Relaxed structures from a DFT study of a C vacancy near the interface of SiO2 on the polar faces of 4H-SiC

They can include metastable forms and reference structures, such as a clean host or a free molecule. Learned potentials proposed many of the starting structures, and made any amorphous part.

A periodic cell (C181H16O126Si240), relaxed in HSE06:
563
Lattice="10.6704 11.089 0 -11.524 11.089 0 -0.8096 0.6209 25.9901" pbc="T T T"
C 4.086 4.614 0.55
C 3.641 15.736 0.507
C -7.931 7.639 0.637
C 4.517 12.715 0.64
C 1.034 5.371 0.748
C -4.936 6.877 0.711
C -2.831 9.05 0.705
C 8.249 9.025 0.732
C 2.298 10.665 0.69
C 7.518 12.123 0.75
C -6.589 12.725 0.665
C 0.537 16.414 0.736
C 1.89 2.393 0.78
C -1.071 3.062 0.81
C -4.058 3.898 0.791
C -1.898 6.075 0.819
C 6.181 6.816 0.785
C 0.137 8.31 0.752
C 5.207 9.701 0.823
C -5.797 9.825 0.795
C -8.786 10.575 0.773
C -0.684 11.233 0.764
C 10.413 11.205 0.783
C -3.567 12.143 0.751
C 1.452 13.516 0.764
C -1.514 14.159 0.808
C -4.48 14.97 0.8
C -2.338 17.172 0.822
C -0.253 19.393 0.821
Si 1.9 8.865 1.067
Si 3.204 13.995 1.231
Si 2.326 16.952 1.174
Si 2.902 5.881 1.31
Si -6.221 8.095 1.343
Si -4.069 10.336 1.284
Si 6.978 10.286 1.298
Si 4.01 11.036 1.349
Si -7.894 13.982 1.265
Si -5.768 16.184 1.34
Si 5.316 16.23 1.299
Si 0.634 3.612 1.4
Si -2.353 4.329 1.404
Si -0.209 6.615 1.441
Si -3.235 7.334 1.353
Si -1.126 9.526 1.368
Si -7.067 11.049 1.375
Si -10.074 11.76 1.397
Si 1.019 11.798 1.369
Si -4.929 13.263 1.373
Si 6.167 13.27 1.36
Si 0.175 14.695 1.398
Si -2.783 15.421 1.406
Si -3.665 18.405 1.392
Si 1.462 19.92 1.355
Si -1.558 20.595 1.396
Si 4.83 7.91 1.452
Si -1.898 12.471 1.508
Si 9.197 12.454 1.512
Si -0.653 17.689 1.455
C 1.948 8.78 3.089
C 2.326 16.936 3.127
C 2.769 5.813 3.21
C -3.216 7.325 3.235
C -6.218 8.076 3.224
C -1.09 9.527 3.245
C -4.06 10.316 3.199
C 7.02 10.304 3.207
C 4.03 11.033 3.23
C 1.046 11.764 3.245
C 6.166 13.241 3.243
C -7.901 13.979 3.188
C 3.198 13.99 3.159
C -5.791 16.186 3.235
C 5.304 16.206 3.199
C 1.477 19.899 3.241
C 0.624 3.614 3.276
C -2.357 4.361 3.273
C -0.21 6.581 3.289
C 4.893 8.044 3.301
C -7.062 11.036 3.253
C -10.059 11.76 3.274
C -1.921 12.482 3.34
C 9.17 12.477 3.344
C -4.929 13.239 3.256
C 0.194 14.704 3.272
C -2.786 15.451 3.277
C -0.647 17.665 3.305
C -3.642 18.406 3.267
C -1.53 20.612 3.274
Si 1.515 7.081 3.828
Si -4.502 8.575 3.838
Si 3.606 9.297 3.842
Si 0.647 10.011 3.814
Si 2.761 12.269 3.846
Si 4.884 14.48 3.843
Si 1.918 15.218 3.821
Si 4.023 17.433 3.825
Si 0.206 1.898 3.928
Si 2.342 4.107 3.859
Si -0.646 4.852 3.895
Si -3.656 5.6 3.856
Si 4.461 6.32 3.893
Si -1.508 7.811 3.881
Si 6.599 8.566 3.869
Si -7.49 9.308 3.872
Si -2.364 10.754 3.898
Si 8.718 10.751 3.907
Si -5.351 11.516 3.872
Si 5.735 11.518 3.863
Si -8.34 12.263 3.871
Si -0.213 12.985 3.92
Si -3.224 13.724 3.9
Si 7.87 13.726 3.896
Si -6.213 14.466 3.872
Si -1.076 15.936 3.903
Si -4.082 16.68 3.88
Si 1.073 18.164 3.857
Si -1.94 18.895 3.908
Si 0.188 21.118 3.889
C -3.653 5.598 5.745
C 1.502 7.081 5.732
C -4.505 8.566 5.735
C 3.604 9.302 5.746
C 0.637 10.02 5.732
C 2.761 12.264 5.749
C 4.887 14.472 5.742
C 1.92 15.215 5.731
C 4.028 17.433 5.728
C 0.199 1.897 5.801
C 2.344 4.115 5.76
C -0.65 4.852 5.772
C 4.462 6.332 5.772
C -1.509 7.809 5.762
C 6.596 8.565 5.76
C -7.489 9.304 5.764
C -2.368 10.754 5.776
C 8.721 10.755 5.785
C -5.352 11.504 5.761
C 5.741 11.505 5.754
C -8.34 12.258 5.77
C -0.222 12.984 5.792
C -3.225 13.721 5.778
C 7.87 13.722 5.774
C -6.21 14.464 5.766
C -1.079 15.938 5.779
C -4.079 16.682 5.766
C 1.069 18.163 5.751
C -1.936 18.896 5.785
C 0.194 21.119 5.781
Si 0.639 3.627 6.39
Si -2.367 4.363 6.371
Si 2.761 5.841 6.391
Si -0.209 6.583 6.362
Si -3.229 7.329 6.358
Si -6.21 8.067 6.37
Si 4.885 8.068 6.378
Si 1.913 8.798 6.381
Si -1.074 9.531 6.38
Si -4.077 10.276 6.395
Si 7.015 10.279 6.404
Si -7.058 11.024 6.396
Si 4.035 11.024 6.382
Si -10.043 11.757 6.409
Si 1.061 11.75 6.384
Si -1.94 12.483 6.384
Si 9.151 12.484 6.388
Si -4.935 13.222 6.387
Si 6.158 13.226 6.376
Si -7.91 13.975 6.405
Si 3.189 13.981 6.382
Si 0.218 14.716 6.38
Si -2.792 15.448 6.383
Si -5.788 16.192 6.386
Si 5.305 16.201 6.358
Si 2.339 16.933 6.382
Si -0.639 17.667 6.377
Si -3.655 18.415 6.378
Si 1.482 19.887 6.393
Si -1.514 20.622 6.406
C -2.364 4.358 8.248
C -0.207 6.583 8.239
C -3.231 7.334 8.232
C 5.302 16.202 8.239
C -3.659 18.421 8.248
C 0.644 3.628 8.264
C 2.758 5.842 8.286
C -6.208 8.064 8.264
C 4.887 8.067 8.27
C -9.188 8.797 8.281
C 1.91 8.797 8.272
C -1.078 9.536 8.268
C -4.079 10.28 8.285
C 7.015 10.282 8.292
C -7.06 11.02 8.29
C 4.036 11.02 8.28
C -10.044 11.76 8.296
C 1.056 11.755 8.278
C -1.943 12.479 8.255
C 9.151 12.48 8.259
C -4.939 13.213 8.267
C 6.155 13.215 8.257
C -7.908 13.972 8.297
C 3.189 13.974 8.279
C 0.222 14.716 8.256
C -2.789 15.445 8.257
C -5.794 16.198 8.26
C 2.335 16.93 8.278
C -0.635 17.67 8.251
C -1.512 20.625 8.287
Si -1.93 6.116 8.818
Si -1.479 14.193 8.849
Si -4.528 14.944 8.845
Si 6.566 14.947 8.832
Si -2.358 17.203 8.83
Si -1.056 3.105 8.851
Si 1.053 5.346 8.912
Si -4.93 6.832 8.884
Si -7.906 7.566 8.915
Si 3.189 7.566 8.916
Si 0.202 8.301 8.894
Si -2.794 9.047 8.895
Si -5.785 9.783 8.921
Si 5.309 9.786 8.923
Si -8.763 10.523 8.917
Si 2.334 10.522 8.909
Si -11.76 11.267 8.911
Si -0.659 11.265 8.899
Si -3.645 12.006 8.916
Si 7.449 12.008 8.917
Si -6.638 12.739 8.947
Si 4.457 12.74 8.935
Si -9.613 13.49 8.93
Si 1.486 13.487 8.916
Si -7.49 15.696 8.925
Si 3.61 15.696 8.913
Si 0.63 16.434 8.911
Si -5.359 17.921 8.895
Si -0.227 19.39 8.903
Si -3.226 20.136 8.908
C -1.044 3.092 10.708
C -1.932 6.12 10.665
C -1.468 14.18 10.707
C -4.538 14.934 10.691
C 6.557 14.936 10.68
C -2.359 17.208 10.675
C 1.052 5.342 10.819
C -4.929 6.83 10.779
C -7.902 7.567 10.818
C 3.194 7.567 10.82
C 0.196 8.294 10.783
C -2.798 9.045 10.789
C -5.786 9.783 10.823
C 5.31 9.784 10.825
C -8.768 10.524 10.804
C 2.329 10.523 10.797
C -11.765 11.274 10.8
C -0.665 11.273 10.79
C -3.643 12.011 10.824
C 7.452 12.012 10.825
C -9.615 13.498 10.832
C 1.483 13.496 10.822
C -7.485 15.697 10.827
C 3.613 15.697 10.818
C 0.627 16.429 10.818
C -5.357 17.919 10.788
C -0.231 19.383 10.791
C -3.228 20.134 10.799
C -6.642 12.738 10.872
C 4.454 12.738 10.863
Si -2.364 4.354 11.087
Si -2.789 15.441 11.092
Si -5.324 5.092 11.383
Si -0.257 6.561 11.392
Si -3.213 7.299 11.38
Si -9.199 8.798 11.417
Si 1.897 8.799 11.413
Si -1.081 9.542 11.387
Si -4.075 10.279 11.435
Si 7.02 10.28 11.44
Si -10.051 11.764 11.408
Si 1.047 11.763 11.401
Si -1.934 12.513 11.45
Si 6.179 13.253 11.447
Si -5.751 16.181 11.39
Si 2.34 16.931 11.45
Si -0.682 17.648 11.396
Si -3.64 18.387 11.389
Si -1.51 20.631 11.395
Si -1.51 1.426 11.453
Si 0.604 3.621 11.457
Si 2.764 5.843 11.454
Si -6.194 8.059 11.46
Si 4.901 8.06 11.464
Si -7.074 10.996 11.48
Si 4.022 10.998 11.476
Si -4.916 13.251 11.453
Si -7.922 13.989 11.503
Si 3.175 13.989 11.494
Si 0.179 14.708 11.453
C -2.358 4.337 12.809
C -2.783 15.425 12.814
C -5.279 5.08 13.262
C -0.286 6.531 13.291
C -3.196 7.268 13.274
C -9.219 8.794 13.289
C 1.877 8.795 13.286
C -1.08 9.557 13.256
C -4.078 10.279 13.322
C 7.019 10.279 13.327
C -10.048 11.766 13.263
C 1.049 11.765 13.258
C -5.705 16.169 13.268
C -0.711 17.618 13.295
C -3.622 18.356 13.282
C -1.508 20.645 13.262
C -1.515 1.452 13.427
C 0.563 3.625 13.407
C 2.783 5.858 13.357
C -6.178 8.053 13.4
C 4.919 8.054 13.404
C -7.078 10.977 13.401
C 4.018 10.979 13.398
C -1.94 12.539 13.424
C -4.902 13.265 13.383
C 6.194 13.266 13.377
C 0.138 14.712 13.405
C 2.358 16.946 13.353
C -7.942 14.01 13.463
C 3.155 14.009 13.456
Si -0.905 4.792 13.838
Si -3.46 5.436 13.784
Si -1.502 7.813 13.836
Si -1.329 15.879 13.841
Si -3.884 16.523 13.789
Si -1.927 18.901 13.843
Si -2.743 2.881 13.868
Si -6.542 6.296 13.916
Si 4.555 6.297 13.919
Si 1.419 7.071 13.889
Si -10.48 10.045 13.88
Si 0.617 10.045 13.876
Si -2.368 10.773 13.921
Si 8.729 10.774 13.926
Si -3.167 13.968 13.871
Si 0.995 18.159 13.89
Si 0.224 1.872 13.989
Si 2.244 4.196 14.042
Si -4.434 8.525 13.951
Si 6.664 8.525 13.958
Si -7.543 9.212 14.03
Si 3.554 9.214 14.029
Si -5.356 11.517 13.964
Si 5.74 11.518 13.962
Si -8.363 12.235 13.959
Si 2.733 12.235 13.956
Si -0.202 12.96 13.988
Si -6.175 14.503 13.96
Si 4.921 14.502 13.953
Si 1.819 15.284 14.036
C -2.379 4.407 15.125
C -2.801 15.493 15.13
H 1.257 7.144 15.336
H 0.837 18.229 15.338
O -6.307 6.157 15.544
O 4.79 6.16 15.547
O -1.56 7.943 15.466
O -10.429 10.213 15.524
O 0.669 10.212 15.52
O -1.983 19.032 15.473
O 0.425 1.657 15.649
O -4.107 8.56 15.581
O 6.994 8.56 15.587
O -7.776 8.933 15.646
O 3.319 8.939 15.645
O -2.363 10.511 15.55
O 8.735 10.511 15.556
O -5.472 11.532 15.58
O 5.623 11.534 15.578
O -8.574 12.115 15.588
O 2.523 12.116 15.586
O -0.002 12.742 15.648
O -6.014 14.718 15.589
O 5.081 14.714 15.584
O 1.985 4.483 15.658
O 1.559 15.574 15.652
Si -2.612 9.001 16.114
Si -3.035 20.091 16.121
H -2.397 4.448 16.21
Si -9.998 11.632 16.213
Si 1.1 11.629 16.213
H -2.818 15.533 16.214
Si -6.345 16.002 16.516
Si 4.75 15.997 16.511
H -0.705 1.773 17.081
Si 2.393 5.135 17.093
O 2.435 6.749 17.081
Si -8.033 8.244 17.107
Si 3.07 8.243 17.104
Si -5.322 11.847 17.142
Si 5.783 11.832 17.142
H -1.138 12.849 17.085
Si 1.965 16.221 17.089
O 2.009 17.835 17.087
O -4.089 12.872 17.314
O 7.013 12.858 17.317
O -7.652 15.659 17.4
O 3.443 15.653 17.395
O -4.841 5.268 17.651
O -2.356 8.945 17.68
O -6.652 12.565 17.742
O -5.262 16.366 17.651
O -2.773 20.036 17.689
O -6.58 8.195 17.796
O 4.529 8.18 17.781
O -9.877 11.496 17.813
O 1.222 11.487 17.813
O 4.453 12.535 17.757
O -1.088 1.553 17.939
O -5.052 10.417 17.864
O 6.064 10.398 17.851
O -1.525 12.635 17.943
O -9.033 9.095 18.053
O 2.076 9.093 18.06
O 1.503 4.6 18.333
O 1.075 15.674 18.324
Si 8.169 13.241 18.377
Si -2.933 13.253 18.375
O -2.407 3.773 18.505
O -2.817 14.874 18.499
Si -5.537 9.078 18.638
Si 5.57 9.063 18.626
O -2.176 6.476 18.69
O -2.579 17.572 18.706
Si -2.726 7.984 18.919
Si -9.629 10.32 18.928
Si 1.472 10.314 18.934
Si -3.139 19.078 18.931
O -4.334 8.077 19.031
O -4.749 19.159 19.035
Si -6.986 13.316 19.143
Si -5.242 5.028 19.243
Si 4.114 13.294 19.152
Si -5.655 16.131 19.246
O -8.543 13.713 19.292
O 2.554 13.688 19.275
O -6.051 14.58 19.417
O 5.042 14.563 19.416
Si -2.428 5.073 19.472
Si -2.836 16.165 19.478
O 0.059 10.02 19.648
Si 1.45 14.795 19.647
O -0.368 21.112 19.646
Si 1.87 3.726 19.662
H -6.703 17.03 19.718
H 4.375 17.013 19.711
O 7.741 12.532 19.769
O -3.377 12.565 19.77
O 4.85 9.55 19.971
O -6.243 9.56 19.994
O -3.9 5.23 20.125
O -4.31 16.322 20.126
O 0.513 3.017 20.187
O -2.062 8.588 20.244
O 2.503 10.646 20.161
O -8.595 10.658 20.15
O 0.093 14.094 20.181
O 4.513 12.245 20.305
O -6.578 12.256 20.28
O -2.482 19.685 20.261
O -1.334 4.857 20.631
O -1.745 15.94 20.64
Si 4.053 10.748 20.672
Si -7.05 10.77 20.667
Si -1.029 9.693 20.796
Si -1.434 20.777 20.811
O 2.402 4.672 20.896
O 1.999 15.737 20.876
Si -0.542 3.603 21.28
O -1.881 10.978 21.281
O 9.249 10.976 21.313
Si 8.24 12.245 21.271
Si -2.873 12.26 21.266
Si -0.95 14.683 21.284
O -1.578 2.462 21.723
O -1.994 13.547 21.723
O 1.049 6.721 21.8
O 0.631 17.773 21.781
O -0.279 9.023 22.062
O -0.653 20.102 22.059
Si 1.612 5.25 22.197
O 4.547 10.634 22.215
O -6.594 10.693 22.22
O -4.194 12.038 22.197
O 6.919 12.011 22.197
Si 1.224 16.317 22.182
O 0.366 4.225 22.485
O -0.025 15.296 22.484
Si 0.161 7.658 22.774
Si -0.225 18.728 22.767
Si 5.616 11.531 23.057
Si -5.493 11.551 23.06
O -1.139 6.784 23.224
O -1.559 17.907 23.226
O 2.11 16.538 23.518
O 2.444 5.454 23.565
O -6.325 12.688 23.822
O 4.749 12.666 23.772
O 0.733 19.017 24.046
O -2.231 4.462 24.144
O 1.052 7.996 24.083
O 2.321 10.283 24.175
O -2.743 15.605 24.152
O -1.368 2.018 24.337
O -6.024 6.054 24.304
O -7.157 8.241 24.293
O -4.417 8.286 24.298
O 6.488 8.325 24.342
O -8.734 10.146 24.348
O -2.402 10.428 24.348
O -4.949 10.69 24.302
O 6.155 10.738 24.347
O -0.034 11.375 24.299
O 2.173 12.851 24.334
O -1.817 13.179 24.326
O -7.373 14.837 24.28
O 3.832 14.846 24.272
O -6.597 17.219 24.282
O -11.114 11.258 24.359
O -8.91 12.709 24.394
O -2.844 21.45 24.379
Si -1.486 5.884 24.51
Si -1.964 17.013 24.501
Si 3.624 5.203 24.643
Si 3.279 16.288 24.615
Si 3.673 13.342 24.739
Si -5.778 7.56 24.835
O 3.661 8.231 24.772
Si -8.659 8.594 24.78
Si -3.793 9.716 24.844
Si 1.475 11.487 24.831
Si -7.448 13.326 24.767
Si 2.15 8.84 24.912
Si 7.258 9.697 24.876
Si -9.611 11.352 24.922
Si 9.609 11.619 24.911
Si -1.496 11.692 24.891
Si 5.167 7.581 24.951
Si -2.302 3.122 25.079
Si -2.765 14.256 25.079
O -0.067 5.714 25.339
O -0.559 16.792 25.319
O -2.545 6.757 25.376
O 7.004 13.246 25.368
O -4.104 13.261 25.369
O -2.999 17.919 25.375
H 1.008 3.022 25.676
H -4.838 4.505 25.687
H -0.799 8.838 25.659
H 4.389 10.323 25.721
H -6.636 10.459 25.693
H 0.556 14.156 25.661
H -5.285 15.595 25.695
H -1.086 19.964 25.718
